Relaxed surfaces of Se2S (C2)

Miller indices refer to the conventional cell with roughly a = 7.7 Å, b = 4.4 Å, c = 4.8 Å, beta = 90.5°. A slab's termination, or an adsorbate's site, needn't be the most stable one. Unless it was free, the lattice is the bulk crystal's, which may come from another functional.

A (110) slab (4 S and 8 Se atoms), relaxed in r2SCAN with the first 6 atoms held:
12
Lattice="4.4816 0 0 -0.0337 4.7914 0 0 0 27.4893" pbc="T T F"
S 2.454 4.777 10.948
Se 1.043 3.215 11.668
Se 2.477 1.538 12.543
S -0.003 4.76 14.947
Se 3.067 3.198 15.667
Se 0.02 1.521 16.541
S 0.218 4.788 6.91
Se 3.337 3.209 7.662
Se 0.311 1.537 8.508
S 2.168 4.746 18.964
Se 0.772 3.178 19.711
Se 2.204 1.498 20.557

A (010) slab (7 S and 14 Se atoms), relaxed in r2SCAN with the first 9 atoms held:
21
Lattice="4.7915 0 0 0.0631 7.6363 0 0 0 29.3373" pbc="T T F"
S 0 0 11.643
Se 3.239 0.835 13.001
Se 1.616 6.801 13.001
S 0.032 3.818 13.989
Se 1.584 2.983 15.348
Se 3.271 4.653 15.348
S 0 0 16.336
Se 3.239 0.835 17.694
Se 1.616 6.801 17.694
S 0 0 7.076
Se 3.234 0.836 8.411
Se 1.62 6.801 8.411
S 0.032 3.818 9.381
Se 1.579 2.987 10.735
Se 3.276 4.649 10.735
S 0.032 3.818 18.578
Se 1.575 2.998 19.956
Se 3.28 4.639 19.956
S 0 0 20.887
Se 3.24 0.818 22.249
Se 1.614 6.818 22.249
